Relaxed structures: amorphous SiO2/HfO2 with an oxide layer of 75% Ba and 25% Ac

Each slab has the added oxide between SiO2 below and HfO2 above. Learned potentials melted, quenched and relaxed it. DFT then relaxed only its middle, for up to 12 steps.

A slab (Ac2Ba6Hf24O105Si24), relaxed in r2SCAN:
161
Lattice="10.5 0 0 0 10.5 0 0 0 30" pbc="T T F"
O 4.816 9.271 5.343
O 5.303 1.534 5.469
O 2.946 6.941 5.566
O 7.318 10.379 5.554
O 1.127 8.597 5.657
O 5.71 4.229 5.77
Si 5.718 0.02 5.917
O 1.994 0.681 5.987
O 0.053 6.23 6.133
O 5.503 6.865 6.051
Si 4.252 7.87 6.059
O 3.381 3.003 6.317
O 7.854 5.862 6.269
Si 1.434 7.113 6.252
O 9.991 10.393 6.26
O 0.699 2.908 6.427
Si 5.011 2.874 6.351
O 8.59 2.023 6.544
Si 1.025 9.971 6.486
Si 8.499 0.38 6.566
Si 6.28 5.552 6.558
Si 2.096 2.129 6.742
Si 9.253 5.872 7.101
Si 9.8 2.844 7.274
O 5.594 0.103 7.54
O 3.852 8.416 7.526
O 9.397 4.352 7.64
O 5.571 2.79 7.896
O 1.685 7.072 7.872
O 1.512 9.627 8.016
O 8.112 10.235 8.009
O 6.005 5.307 8.159
O 2.183 1.842 8.347
O 9.069 6.907 8.365
Si 2.499 8.381 8.407
O 10.091 1.973 8.61
Si 6.66 10.375 8.722
Si 5.738 3.947 9.035
O 6.266 8.911 9.345
Si 1.003 2.175 9.418
O 1.442 3.704 9.77
O 4.28 4.047 9.773
O 6.713 0.902 9.974
Si 9.346 6.924 9.957
O 2.682 8.299 10.006
O 6.869 3.853 10.194
O 0.357 7.201 10.421
Si 2.804 4.173 10.533
O 8.899 5.525 10.583
O 8.417 8.068 10.628
O 2.658 5.789 10.668
Si 6.781 8.308 10.744
O 0.748 1.334 10.787
Si 1.9 7.178 10.924
O 9.259 3.053 11.072
Si 8.161 4.222 11.171
O 6.107 7.073 11.443
Si 7.162 0.645 11.547
O 8.802 0.59 11.647
Si 9.949 1.746 11.737
O 6.727 9.555 11.848
O 2.959 3.482 11.947
Ba 5.136 4.923 12.438
O 1.958 7.545 12.481
O 6.443 1.543 12.626
O 7.727 4.509 12.689
O 10.426 1.978 13.242
Ba 8.062 7.186 13.405
Ba 1.22 10.005 13.888
O 3.404 5.688 13.982
Si 2.444 6.974 14.052
Ac 5.247 9.847 14.106
Ba 1.922 3.54 14.243
Ba 8.117 2.582 14.645
O 3.152 8.343 14.554
O 9.487 8.973 14.563
O 1.05 6.5 14.734
O 3.074 1.224 14.855
O 6.283 7.891 15.021
O 7.436 0.165 15.054
Si 8.719 9.912 15.625
O 9.763 0.72 16.051
O 4.84 10.182 16.418
Ba 9.794 6.611 16.491
O 8.671 4.062 16.741
O 1.535 10.031 16.715
Hf 3.366 0.875 16.763
O 8.599 9.039 16.972
Si 0.447 0.649 17.166
O 1.271 2.058 17.385
Ac 5.41 8.094 17.376
O 4.304 2.449 17.542
O 3.039 7.376 18.377
O 7.475 7.248 18.485
O 10.373 0.014 18.589
Hf 8.448 3.863 18.644
O 10.419 5.097 18.636
O 6.601 4.883 18.651
O 10.412 7.84 18.734
O 3.164 10.259 18.653
O 3.22 4.553 18.848
O 6.784 9.885 18.833
Hf 1.747 8.726 18.949
Hf 5.131 3.529 19.008
Hf 8.548 8.893 19.004
O 7.093 2.376 19.086
Hf 1.351 3.664 19.057
O 9.932 2.655 19.458
O 5.107 7.235 20.006
Hf 6.63 0.737 20.221
O 1.807 2.077 20.219
Hf 3.396 6.194 20.154
Hf 6.863 6.281 20.216
O 4.896 2.039 20.306
Hf 10.32 6.362 20.306
Hf 3.39 0.733 20.353
Hf 10.489 1.003 20.363
O 1.676 7.369 20.514
O 8.564 4.926 20.589
O 8.617 7.551 20.644
O 8.627 10.439 20.638
O 1.415 4.806 20.744
O 1.531 10.046 20.711
O 5.04 4.795 20.75
O 5.016 10.081 20.829
O 3.307 0.769 22.393
O 6.802 0.765 22.395
O 10.307 0.764 22.399
O 3.309 6.018 22.401
O 6.804 6.015 22.404
O 10.304 6.014 22.404
O 3.301 3.492 22.596
O 6.803 3.491 22.595
O 10.307 3.487 22.595
O 3.303 8.743 22.599
O 6.805 8.737 22.594
O 10.304 8.739 22.59
Hf 1.554 4.603 22.888
Hf 5.053 4.605 22.889
Hf 8.556 4.604 22.886
Hf 1.553 9.855 22.88
Hf 5.056 9.852 22.881
Hf 8.554 9.854 22.881
Hf 3.304 2.015 23.981
Hf 6.802 2.017 23.979
Hf 10.305 2.018 23.982
Hf 3.304 7.268 23.985
Hf 6.805 7.266 23.986
Hf 10.305 7.271 23.983
O 1.562 0.722 24.354
O 5.056 0.722 24.353
O 8.547 0.726 24.351
O 1.552 3.162 24.414
O 5.05 3.162 24.409
O 8.556 3.164 24.406
O 1.56 5.975 24.357
O 5.054 5.972 24.363
O 8.556 5.974 24.359
O 1.55 8.415 24.408
O 5.056 8.412 24.407
O 8.555 8.416 24.407

A slab (Ac2Ba6Hf24O105Si24), relaxed in r2SCAN:
161
Lattice="10.5 0 0 0 10.5 0 0 0 30" pbc="T T F"
O 3.835 1.949 5.433
O 5.42 7.312 5.432
O 4.566 9.791 5.515
O 7.179 9.641 5.593
O 4.214 4.76 5.68
O 2.009 0.063 5.866
O 0.617 8.298 5.923
O 9.753 10.49 5.925
O 2.869 7.014 5.971
Si 5.799 8.831 5.998
Si 3.579 0.453 6.076
O 0.619 5.64 6.059
Si 4.319 6.324 6.175
O 7.817 1.751 6.282
Si 3.627 3.347 6.279
Si 8.202 0.136 6.405
Si 0.658 9.84 6.421
O 2.006 3.444 6.456
Si 1.352 7.005 6.519
O 9.778 3.491 6.567
Si 0.667 4.243 6.889
Si 8.435 2.931 7.267
O 5.976 8.555 7.591
O 3.978 0.544 7.654
O 4.425 3.103 7.675
O 7.401 4.099 7.79
O 4.625 6.351 7.778
O 0.725 9.852 8.03
O 8.092 10.269 8
O 1.272 7.04 8.153
Si 4.677 1.736 8.513
O 0.771 4.534 8.488
O 8.822 2.155 8.634
Si 5.634 7.336 8.604
O 6.238 1.427 8.837
Si 7.788 0.97 9.048
O 6.863 6.361 9.054
Si 7.207 4.783 9.277
Si 1.044 5.937 9.279
Si 0.633 9.892 9.618
O 0.626 0.99 9.884
O 3.929 1.758 9.941
O 4.69 7.76 9.884
O 8.556 4.617 10.106
O 10.269 6.424 10.091
O 9.863 9.032 10.114
O 6.017 4.133 10.173
O 2.427 5.981 10.171
O 1.866 9.316 10.515
O 7.988 0.589 10.618
Si 3.67 6.831 10.814
O 0.213 3.342 11.014
Si 9.724 7.659 11.027
Si 0.694 1.822 11.251
Si 9.269 4.054 11.448
Si 3.802 1.858 11.55
O 4.586 5.799 11.586
Si 5.501 4.459 11.706
O 8.296 7.598 11.675
O 2.178 1.916 11.897
O 8.289 2.838 11.924
O 4.375 3.305 12.047
O 3.111 7.746 12.03
Si 1.75 8.676 12.035
Ba 6.245 9.255 11.97
Si 8.51 1.252 12.078
O 0.454 7.697 12.135
O 10.147 1.077 12.264
O 4.439 0.709 12.441
O 9.721 5.066 12.563
O 6.516 4.67 12.885
Ba 1.709 4.836 13.227
O 7.728 0.613 13.288
O 1.689 9.617 13.279
Ba 8.29 6.428 14.083
O 6.414 8.161 14.116
Ac 2.939 0.561 14.57
O 2.523 2.917 14.718
Ba 6.336 2.941 14.806
O 9.166 3.347 15.309
Si 5.757 8.334 15.547
Ba 9.285 0.513 15.612
O 4.615 9.528 15.576
O 1.846 5.401 15.823
O 9.56 8.396 15.937
O 5.096 6.967 16.084
O 7.067 4.832 16.427
Hf 2.675 3.738 16.473
O 1.388 10.402 16.55
O 4.566 4.112 16.742
O 6.761 8.936 16.711
O 3.827 1.373 16.846
O 6.833 1.243 16.869
Hf 8.89 4.313 16.913
Ac 1.399 7.484 17.019
O 9.777 6.088 17.236
Hf 5.299 0.046 17.296
Hf 5.506 5.658 17.495
Hf 8.672 8.096 17.61
O 1.706 2.775 17.951
Hf 2.143 0.776 18.103
O 8.936 2.808 18.217
O 3.467 6.431 18.267
O 7.255 6.725 18.255
O 8.693 10.124 18.351
O 3.622 9.865 18.557
Hf 7.606 1.422 18.841
O 10.369 8.296 18.792
O 6.064 10.453 19.187
O 6.122 2.66 19.263
O 0.784 0.507 19.573
O 5.514 5.267 19.677
Ba 0.092 3.269 20.135
Hf 9.745 9.807 20.058
Hf 3.86 6.521 20.161
Hf 7.209 6.526 20.249
O 5.456 7.847 20.273
Hf 4.574 9.737 20.339
O 8.585 1.06 20.612
O 3.91 1.358 20.639
Hf 4.878 3.18 20.584
O 3.278 4.569 20.716
O 8.219 4.902 20.724
O 8.353 8.199 20.667
O 3.032 8.298 20.725
O 1.493 2.966 22.339
O 6.739 2.982 22.338
O 1.497 6.469 22.34
O 6.742 6.471 22.338
O 1.49 9.975 22.333
O 6.74 9.969 22.331
O 4.017 2.975 22.537
O 9.267 2.975 22.532
O 4.02 6.473 22.533
O 9.272 6.469 22.527
O 4.017 9.974 22.526
O 9.264 9.971 22.537
Hf 2.902 1.223 22.819
Hf 8.155 1.223 22.819
Hf 2.904 4.724 22.825
Hf 8.151 4.724 22.822
Hf 2.904 8.224 22.817
Hf 8.153 8.218 22.819
Hf 0.238 2.97 23.921
Hf 5.488 2.975 23.923
Hf 0.237 6.469 23.92
Hf 5.489 6.474 23.923
Hf 0.24 9.97 23.918
Hf 5.488 9.973 23.914
O 1.531 1.218 24.293
O 4.341 1.222 24.345
O 6.78 1.225 24.286
O 9.591 1.224 24.346
O 1.531 4.719 24.295
O 6.782 4.726 24.297
O 9.59 4.724 24.349
O 1.532 8.226 24.287
O 4.341 8.227 24.344
O 6.782 8.224 24.29
O 9.591 8.216 24.346
O 4.34 4.727 24.354

A slab (Ac2Ba6Hf24O105Si24), relaxed in r2SCAN:
161
Lattice="10.5 0 0 0 10.5 0 0 0 30" pbc="T T F"
O 3.696 0.195 5.42
O 1.957 2.213 5.458
O 0.95 10.071 5.507
O 6.264 9.827 5.62
O 7.103 7.134 5.793
O 8.821 9.131 5.803
Si 2.177 0.62 5.88
O 6.562 4.452 5.888
O 9.173 5.46 5.884
O 1.336 4.87 5.974
O 0.394 7.495 6.135
O 3.919 3.954 6.232
Si 7.304 8.705 6.248
Si 5.102 0.3 6.276
Si 2.313 3.588 6.324
Si 7.601 5.665 6.33
Si 10.387 9.056 6.291
O 5.554 1.892 6.396
Si 0.138 5.901 6.485
Si 5.445 3.518 6.69
O 2.238 0.575 7.489
O 10.259 9.547 7.834
O 4.855 10.169 7.761
O 2.057 3.175 7.872
O 6.982 8.707 7.862
O 7.612 5.646 7.953
O 0.058 5.784 8.099
O 5.776 3.847 8.28
Si 1.889 1.726 8.556
Si 5.565 8.991 8.626
O 4.657 7.613 8.666
O 0.335 1.472 8.952
Si 6.919 4.729 9.084
O 2.778 5.779 9.157
Si 10.296 10.442 9.162
Si 1.131 5.878 9.374
O 8.672 0.213 9.597
O 3.14 1.544 9.685
Si 4.148 6.516 9.686
O 5.498 5.596 9.934
O 6.06 1.13 10.044
O 0.942 7.335 10.009
O 5.889 9.062 10.202
O 7.748 4.485 10.369
O 0.708 4.72 10.426
O 0.462 9.781 10.459
Si 4.489 1.201 10.632
Si 7.587 0.835 10.655
O 3.873 7.448 11.002
Si 0.573 8.303 11.239
O 8.271 2.173 11.275
Si 4.804 8.766 11.42
O 4.065 10.272 11.389
O 4.691 2.353 11.751
O 9.594 7.737 11.773
Si 1.066 4.264 11.934
O 2.448 3.455 11.954
O 7.413 10.426 12.02
Ac 6.52 5.41 12.266
O 10.444 3.197 12.45
O 1.483 8.595 12.478
Si 8.877 2.751 12.667
O 5.509 8.277 12.742
Si 3.771 3.121 12.883
O 1.264 5.565 12.875
Ba 1.427 0.513 13.06
Si 9.196 7.746 13.341
O 8.044 3.89 13.394
O 4.566 4.422 13.41
Si 7.994 0.06 13.522
O 9.013 1.367 13.609
O 7.902 6.886 13.753
O 9.066 9.324 13.799
O 3.302 2.091 14.009
O 10.337 7.143 14.342
Si 1.197 6.212 14.363
O 6.98 0.002 14.754
O 2.42 7.102 14.934
Ba 5.917 8.117 15.112
O 0.897 5.046 15.466
O 1.746 10.219 15.569
Ba 4.477 0.784 15.827
Ba 3.752 5.015 16.17
Ac 9.105 5.668 16.197
Hf 2.121 8.559 16.421
Ba 9.21 9.931 16.527
O 4.373 2.821 16.831
O 7.788 7.648 16.809
O 4.106 8.304 16.93
O 0.325 7.898 17.009
O 8.645 3.665 17.489
Ba 0.757 2.733 17.677
O 2.748 4.144 18.393
O 9.218 1.198 18.508
O 2.696 1.298 18.538
O 2.134 9.182 18.454
O 5.942 1.287 18.572
O 9.396 6.334 18.648
O 5.753 6.505 18.592
O 5.965 3.85 18.71
Hf 7.608 2.614 18.812
Hf 4.175 2.719 18.826
O 2.398 6.731 18.759
Hf 7.585 7.598 18.797
Hf 4.176 7.899 18.972
Hf 0.561 7.873 19.085
O 6.209 9.009 19.127
O 9.092 8.976 19.109
O 0.597 4.128 19.931
Hf 2.348 0.103 20.096
Hf 2.392 5.177 20.11
Hf 5.758 0.14 20.21
Hf 9.562 0.185 20.224
Hf 5.841 5.19 20.208
O 7.884 3.912 20.329
Hf 9.473 5.147 20.284
O 4.027 9.407 20.277
O 0.675 9.365 20.438
O 4.128 4.085 20.479
O 7.642 1.091 20.63
O 0.666 1.354 20.638
O 4.205 6.612 20.647
O 7.602 6.562 20.624
O 4.177 1.396 20.656
O 0.613 6.581 20.694
O 2.399 0.172 22.325
O 5.904 0.172 22.325
O 9.402 0.171 22.326
O 2.407 5.422 22.325
O 5.908 5.422 22.322
O 9.404 5.421 22.324
O 2.408 2.699 22.525
O 5.909 2.7 22.522
O 9.407 2.699 22.523
O 5.905 7.949 22.517
O 9.407 7.949 22.52
O 2.407 7.95 22.52
Hf 0.656 1.587 22.811
Hf 4.159 1.589 22.81
Hf 7.657 1.587 22.811
Hf 0.657 6.838 22.807
Hf 4.156 6.838 22.805
Hf 7.656 6.837 22.804
Hf 2.408 4.173 23.912
Hf 5.909 4.177 23.91
Hf 9.407 4.173 23.911
Hf 2.405 9.425 23.91
Hf 5.905 9.422 23.909
Hf 9.405 9.424 23.91
O 0.654 0.219 24.284
O 4.153 0.22 24.282
O 7.655 0.22 24.286
O 0.656 3.027 24.339
O 4.16 3.03 24.336
O 7.657 3.03 24.336
O 0.657 5.469 24.28
O 4.159 5.47 24.279
O 7.656 5.473 24.282
O 0.655 8.278 24.332
O 4.156 8.278 24.333
O 7.654 8.279 24.329

A slab (Ac2Ba6Hf24O105Si24), relaxed in r2SCAN:
161
Lattice="10.5 0 0 0 10.5 0 0 0 30" pbc="T T F"
O 8.274 3.358 5.307
O 6.327 1.685 5.388
O 5.627 4.313 5.622
O 10.084 5.055 5.716
O 4.597 10.316 5.748
O 1.891 0.118 5.847
Si 6.782 3.162 5.878
O 0.167 2.249 6.021
O 9.786 10.264 6.148
Si 9.652 3.538 6.163
O 1.067 7.062 6.169
O 9.02 7.674 6.188
Si 5.993 0.391 6.316
O 7.184 9.766 6.25
O 3.271 8.268 6.388
O 3.303 5.57 6.463
Si 10.114 6.482 6.526
Si 3.222 9.884 6.468
Si 0.534 0.724 6.55
Si 8.67 9.215 6.679
Si 4.653 4.762 6.888
Si 2.508 6.942 6.88
O 6.888 3.154 7.507
O 4.352 3.371 7.724
O 9.363 3.619 7.746
O 5.704 0.952 7.84
O 5.41 5.811 7.854
O 3.261 10.345 8.02
O 9.987 6.098 8.118
O 0.81 0.624 8.18
Si 5.638 2.513 8.313
O 8.748 9.251 8.3
O 2.224 7.022 8.473
Si 9.175 4.836 8.785
O 6.569 7.898 8.798
O 7.698 5.417 9.049
Si 2.168 0.381 9.07
Si 6.348 6.304 9.054
Si 7.726 8.837 9.453
O 5.59 2.743 9.905
Si 2.232 7.858 9.895
O 1.708 9.421 9.868
O 6.967 10.156 10.028
O 2.466 1.417 10.228
O 9.829 4.282 10.152
O 3.834 8.045 10.19
O 5.674 6.245 10.523
O 8.438 8.171 10.763
O 7.997 2.412 10.904
O 1.575 6.839 10.915
Ba 3.076 4.468 10.959
Si 6.423 2.424 11.261
Si 4.788 7.426 11.325
Si 9.3 3.322 11.366
Si 6.469 10.076 11.555
O 5.846 1.033 11.911
O 5.595 8.77 11.871
O 10.441 2.442 11.982
O 6.127 3.593 12.343
Si 8.752 8.647 12.322
O 8.662 4.459 12.391
O 4.113 6.635 12.488
Ac 1.231 0.53 12.567
O 10.262 9.001 12.58
O 7.758 9.957 12.564
Ba 0.406 6.292 13.044
Si 7.366 4.094 13.322
O 2.387 4.556 13.29
O 8.223 7.478 13.315
O 2.392 1.987 13.978
O 6.843 5.406 14.086
O 7.818 2.859 14.235
Si 2.149 3.488 14.488
Si 7.755 6.686 14.7
O 9.739 0.884 14.865
O 0.529 3.733 14.942
Ba 4.301 6.13 14.881
O 1.918 7.225 14.921
Ba 7.012 0.273 15.044
O 1.538 9.92 15.271
O 9.044 6.069 15.399
Hf 9.449 2.647 15.528
O 6.718 7.515 15.606
O 3.028 3.957 15.781
Si 2.033 8.5 15.876
O 8.609 9.524 16.32
O 3.512 8.403 16.594
Hf 10.375 10.286 16.56
Ba 0.675 5.659 16.737
O 7.929 2.488 16.843
O 0.823 8.345 17.014
O 0.116 1.815 17.229
Ba 4.086 2.948 17.929
Ac 7.547 8.042 17.991
O 5.54 9.644 18.445
O 6.103 4.474 18.485
O 9.379 4.333 18.607
O 9.642 6.95 18.623
Hf 3.936 8.389 18.587
O 9.809 9.745 18.61
Hf 7.581 3.128 18.689
O 1.881 4.081 18.679
O 2.242 9.622 18.756
Hf 0.268 2.874 19.023
O 2.426 6.932 18.99
O 5.232 6.956 18.978
O 6.313 1.699 19.113
Hf 0.68 8.142 19.175
O 8.968 1.966 19.672
O 3.932 1.373 20.064
Hf 5.686 0.194 20.163
O 0.828 1.373 20.184
Hf 5.925 5.501 20.203
O 7.577 6.722 20.249
Hf 9.413 0.189 20.317
Hf 2.138 5.338 20.271
Hf 9.269 5.656 20.259
Hf 2.425 0.225 20.387
O 7.57 9.82 20.607
O 7.57 4.185 20.706
O 4.032 4.63 20.654
O 0.549 6.669 20.654
O 4.055 9.29 20.701
O 0.463 4.119 20.787
O 0.551 9.387 20.829
O 2.3 0.115 22.411
O 5.801 0.118 22.413
O 9.292 0.119 22.412
O 2.3 5.366 22.416
O 5.802 5.37 22.417
O 9.293 5.37 22.418
O 2.304 2.839 22.607
O 5.805 2.842 22.612
O 9.303 2.843 22.61
O 2.303 8.089 22.609
O 5.803 8.091 22.613
O 9.302 8.092 22.61
Hf 0.554 3.955 22.898
Hf 4.054 3.955 22.898
Hf 7.553 3.96 22.901
Hf 0.553 9.203 22.894
Hf 4.055 9.204 22.895
Hf 7.552 9.209 22.898
Hf 2.303 1.367 23.994
Hf 5.804 1.369 23.998
Hf 9.302 1.37 23.997
Hf 2.303 6.618 23.999
Hf 5.804 6.619 24.002
Hf 9.302 6.62 24.002
O 0.551 0.074 24.364
O 4.052 0.073 24.366
O 7.551 0.075 24.374
O 0.555 2.515 24.423
O 4.053 2.514 24.424
O 7.554 2.517 24.425
O 0.552 5.324 24.369
O 4.053 5.324 24.372
O 7.551 5.326 24.38
O 0.554 7.766 24.424
O 4.052 7.766 24.426
O 7.554 7.768 24.427

A slab (Ac2Ba6Hf24O105Si24), relaxed in r2SCAN:
161
Lattice="10.5 0 0 0 10.5 0 0 0 30" pbc="T T F"
O 10.432 10.447 5.134
O 2.629 0.649 5.234
O 0.204 5.222 5.232
O 7.85 9.579 5.257
O 0.784 2.546 5.412
O 2.8 4.302 5.351
O 8.093 5.905 5.423
O 5.471 4.987 5.463
O 6.049 7.687 5.616
O 9.876 7.841 5.585
O 5.212 10.276 5.63
Si 1.084 0.961 5.715
Si 1.238 4.073 5.813
Si 9.383 9.387 5.827
O 4.524 2.376 5.947
Si 6.55 6.152 5.93
Si 9.622 6.257 5.932
Si 4.257 4.004 6.046
Si 6.425 9.243 6.014
Si 4.026 0.804 6.103
O 1.032 0.646 7.303
O 1.184 4.244 7.425
O 9.28 9.691 7.432
O 6.723 6.075 7.524
O 3.598 0.367 7.636
O 4.113 4.438 7.604
O 9.85 6.064 7.551
O 6.734 9.429 7.617
Si 2.177 0.593 8.425
Si 0.467 5.274 8.445
Si 8.024 10.09 8.38
O 7.815 1.216 8.471
O 7.859 3.973 8.703
O 5.628 2.714 8.75
Si 7.109 5.418 8.903
Si 4.626 4.005 9.056
O 1.639 6.179 9.11
Si 7.217 2.55 9.189
O 2.1 9.613 9.196
O 5.704 5.096 9.65
O 1.904 1.567 9.702
O 10.242 4.562 9.7
O 7.878 6.557 9.75
O 8.159 9.52 9.846
O 3.538 3.666 10.11
Si 2.12 6.332 10.649
O 7.417 2.45 10.842
O 3.733 6.381 10.777
Si 2.067 9.285 10.78
O 10.003 1.669 10.947
O 1.61 7.792 11.134
Si 1.073 1.407 11.174
Si 10.233 4.837 11.297
Si 7.974 6.768 11.354
O 3.538 9.58 11.444
Si 7.638 9.631 11.355
Ba 4.338 1.896 11.505
O 6.007 9.678 11.479
O 1.086 10.305 11.531
O 1.313 5.261 11.631
O 9.383 6.137 11.75
Si 8.733 2.095 11.928
O 6.563 6.095 11.872
Si 4.877 6.152 11.921
O 8.052 8.227 12.006
O 8.238 0.364 12.148
O 9.47 3.696 12.104
O 1.881 2.201 12.305
Si 4.759 9.155 12.441
O 4.558 4.791 12.692
O 4.732 7.561 12.781
O 8.278 2.252 13.53
Ac 6.785 4.253 13.771
O 4.789 9.992 13.801
Ba 2.47 4.172 14.133
O 8.286 5.885 14.566
Ac 7.125 0.334 14.652
O 5.718 2.233 15.101
O 7.946 8.575 15.182
O 5.319 4.92 15.459
Si 8.354 7.085 15.657
Ba 3.602 0.418 16.149
O 3.299 2.909 16.286
Ba 9.372 3.956 16.283
O 9.87 7.123 16.303
O 1.325 4.996 16.397
Ba 4.619 7.068 16.524
Ba 10.024 9.758 16.739
O 7.972 0.819 16.845
Hf 5.332 3.454 16.79
O 7.338 6.592 16.867
O 2.253 7.81 17.329
O 7.251 3.35 17.375
O 1.717 10.441 17.633
O 0.455 2.636 17.707
Hf 0.827 6.541 17.723
Hf 2.214 3.688 17.805
O 4.427 9.269 17.947
O 4.281 4.718 18.09
O 5.408 1.932 18.44
Hf 7.56 1.666 18.571
O 9.555 5.665 18.644
O 1.957 5.34 18.94
Hf 7.437 6.537 18.873
O 0.176 8.251 18.932
O 7.57 8.719 18.86
Hf 2.433 9.227 18.996
O 2.539 2.115 19.105
O 9.328 0.315 19.204
O 5.467 7.036 19.226
Hf 0.421 1.741 19.543
Hf 5.607 9.156 19.544
O 8.947 2.743 19.637
O 7.331 4.837 19.797
Hf 3.884 5.68 19.949
Hf 4.257 1.91 20.093
O 2.761 7.388 20.149
Hf 9.294 8.978 20.062
O 3.968 10.39 20.102
O 6.721 0.375 20.183
Hf 9.282 4.636 20.293
O 1.293 10.485 20.295
O 0.697 3.56 20.506
O 3.789 3.777 20.657
O 8.293 7.211 20.691
O 5.563 8.839 21.631
O 5.287 5.874 21.745
O 0.088 5.632 21.781
O 0.078 8.763 21.81
O 0.14 1.645 21.911
O 2.712 8.955 21.931
O 5.524 1.989 21.988
O 2.789 5.493 21.991
O 2.729 1.837 22.077
Hf 6.716 0.149 22.224
Hf 1.889 3.7 22.218
Hf 1.682 7.155 22.237
Hf 1.601 0.151 22.301
O 7.984 5.193 22.28
Hf 6.925 7.02 22.408
O 7.96 9.045 22.451
O 8.035 1.561 22.876
Hf 4.199 8.928 23.346
Hf 6.836 3.498 23.366
Hf 9.563 5.379 23.464
Hf 4.319 5.628 23.5
Hf 9.621 8.72 23.502
Hf 4.251 1.741 23.598
Hf 9.796 2.041 23.597
O 0.56 3.704 23.744
O 3.475 3.705 23.669
O 0.369 7.131 23.806
O 3.056 7.245 23.835
O 5.548 7.457 23.782
O 5.494 10.464 23.794
O 2.945 0.088 23.907
O 8.429 7.071 23.925
O 10.467 0.116 23.95
O 8.647 3.651 24.306
O 6.007 4.984 24.286
O 5.777 2.432 24.606

A slab (Ac2Ba6Hf24O105Si24), relaxed in r2SCAN:
161
Lattice="10.5 0 0 0 10.5 0 0 0 30" pbc="T T F"
O 8.019 7.15 5.283
O 6.321 9.27 5.389
O 5.318 6.712 5.535
O 8.17 0.663 5.739
O 4.869 4.063 5.676
O 5.598 1.404 5.911
O 0.346 6.641 5.931
Si 6.573 7.713 5.862
O 3.066 2.214 6.089
Si 6.651 0.181 6.176
O 2.818 5.676 6.182
O 0.367 1.914 6.327
Si 4.449 5.534 6.276
Si 9.285 6.987 6.322
Si 4.62 2.615 6.409
O 8.524 3.012 6.508
Si 9.27 1.555 6.604
O 1.88 10.378 6.654
Si 1.857 1.486 6.886
Si 1.638 6.504 6.933
O 9.398 8.479 6.974
O 8.886 5.684 7.204
O 2.342 7.92 7.252
O 6.735 7.722 7.481
Si 8.494 4.187 7.621
O 6.513 10.289 7.774
O 9.37 0.597 7.927
O 4.791 5.529 7.871
Si 1.972 9.331 7.887
O 4.869 2.918 8.01
Si 9.541 9.507 8.23
O 7.057 4.287 8.321
O 1.124 5.967 8.399
O 2.27 1.735 8.474
O 9.59 3.572 8.649
Si 6.81 8.898 8.591
Si 5.484 4.293 8.666
O 0.569 9.319 8.724
O 3.149 9.835 8.879
O 8.348 9.021 9.23
Si 2.88 0.751 9.65
O 5.817 8.625 9.801
Si 1.526 5.576 9.939
O 1.291 3.958 10.024
O 3.092 5.937 10.044
Si 10.243 3.45 10.125
O 5.335 4.636 10.24
O 4.227 1.252 10.362
O 10.176 1.917 10.636
O 1.776 0.414 10.783
Si 4.245 5.581 11.095
O 9.541 4.409 11.217
O 0.71 6.22 11.166
Si 5.629 8.454 11.423
O 4.863 6.997 11.632
Si 0.691 1.193 11.698
Ba 9.512 8.249 11.707
Si 4.876 0.859 11.841
O 6.438 1.151 11.957
O 4.681 9.678 12.011
O 7.007 8.425 12.201
O 3.845 4.671 12.328
Ba 6.9 3.604 12.355
O 10.368 0.117 12.595
Si 10.42 5.059 12.569
O 1.393 2.204 12.675
O 4.111 1.729 12.973
O 1.334 4.749 13.317
O 9.625 6.29 13.258
O 9.471 3.732 13.4
Hf 2.814 3.276 13.466
Si 10.137 0.083 14.277
O 5.657 4.813 14.283
Ba 6.762 9.954 14.291
O 9.283 9.204 14.423
O 9.012 1.312 14.543
Ba 3.725 6.681 14.58
Si 9.16 2.947 14.731
O 0.926 0.283 15.13
O 7.592 3.288 15.128
O 3.071 3.257 15.431
Si 6.502 4.5 15.597
Ac 10.014 7.018 15.575
O 1.684 7.674 15.626
O 5.754 8.076 15.738
O 10.115 3.308 15.953
O 7.37 5.712 16.227
Ba 2.572 9.936 16.715
O 5.621 3.8 16.77
Hf 3.817 3.052 17.291
Hf 6.591 7.303 17.363
O 4.629 1.271 17.564
Ba 7.561 2.141 17.639
Hf 0.6 3.714 17.619
O 10.493 5.648 17.659
O 2.473 4.718 17.754
O 8.538 7.579 17.887
O 1.926 2.099 17.953
O 5.397 8.523 18.51
O 8.009 10.466 18.536
O 9.615 3.015 18.739
O 5.735 5.997 18.785
Hf 9.949 6.839 19.183
O 1.732 10.126 19.261
O 4.154 3.666 19.41
Ac 5.273 0.222 19.727
Hf 2.547 5.067 19.702
O 1.566 6.924 19.655
Hf 1.688 1.579 19.925
O 1.225 3.63 20.013
O 7.372 3.51 20.106
Hf 5.733 4.588 20.324
Hf 5.435 7.546 20.284
O 10.16 8.57 20.32
Hf 8.513 9.94 20.31
O 9.773 5.392 20.423
Hf 1.803 8.74 20.629
O 6.968 8.776 20.608
Hf 9.269 3.43 20.653
O 3.754 8.671 20.657
O 10.362 1.303 20.837
O 3.953 5.981 20.847
O 7.267 0.943 20.935
O 3.35 1.18 20.877
O 6.843 6.144 20.979
O 1.807 4.785 22.511
O 5.303 4.787 22.514
O 8.812 4.789 22.513
O 1.802 10.036 22.506
O 5.312 10.037 22.507
O 8.807 10.039 22.506
O 1.811 2.064 22.694
O 5.306 2.065 22.699
O 8.808 2.064 22.7
O 1.808 7.311 22.704
O 5.307 7.313 22.701
O 8.806 7.314 22.702
Hf 0.059 0.945 22.986
Hf 3.557 0.947 22.985
Hf 7.057 0.948 22.988
Hf 0.057 6.195 22.996
Hf 3.557 6.194 22.996
Hf 7.056 6.197 22.993
Hf 1.81 3.529 24.092
Hf 5.306 3.53 24.095
Hf 8.81 3.53 24.093
Hf 1.807 8.78 24.091
Hf 5.308 8.782 24.09
Hf 8.807 8.784 24.091
O 0.061 2.38 24.513
O 3.557 2.377 24.52
O 7.057 2.383 24.515
O 0.062 4.823 24.471
O 3.553 4.821 24.47
O 7.058 4.823 24.464
O 0.055 7.633 24.519
O 3.559 7.631 24.522
O 7.056 7.634 24.52
O 0.056 10.075 24.461
O 3.555 10.071 24.453
O 7.059 10.076 24.462
